Relaxed crystal structures

Co4GaSe8 (F-43m), relaxed in r2SCAN:
{"group": "F-43m", "cell": {"a": 10.051}, "sites": [["Co", "16e", 0.3792, 0.3792, 0.3792], ["Ga", "4a", 0, 0, 0], ["Se", "16e", 0.1387, 0.1387, 0.1387], ["Se", "16e", 0.6117, 0.6117, 0.6117]]}
